Relaxed crystal structures

Cu2CdSiSe4 (I-4), relaxed in r2SCAN:
{"group": "I-4", "cell": {"a": 5.647, "c": 11.288}, "sites": [["Cu", "2a", 0, 0, 0], ["Cu", "2c", 0, 0.5, 0.25], ["Cd", "2d", 0, 0.5, 0.75], ["Si", "2b", 0, 0, 0.5], ["Se", "8g", 0.2429, 0.2783, 0.1145]]}

Li4Cu2SbAs (P-4m2), relaxed in r2SCAN:
{"group": "P-4m2", "cell": {"a": 4.322, "c": 6.147}, "sites": [["As", "1a", 0, 0, 0], ["Sb", "1c", 0.5, 0.5, 0.5], ["Cu", "2g", 0, 0.5, 0.2381], ["Li", "2g", 0, 0.5, 0.7695], ["Li", "1b", 0.5, 0.5, 0], ["Li", "1d", 0, 0, 0.5]]}

Li4Cu2SbAs (I-42d), relaxed in r2SCAN:
{"group": "I-42d", "cell": {"a": 6.116, "c": 12.288}, "sites": [["As", "4a", 0, 0, 0], ["Sb", "4b", 0, 0, 0.5], ["Cu", "8d", 0.227, 0.25, 0.125], ["Li", "8d", 0.78, 0.25, 0.125], ["Li", "8c", 0, 0, 0.2615]]}
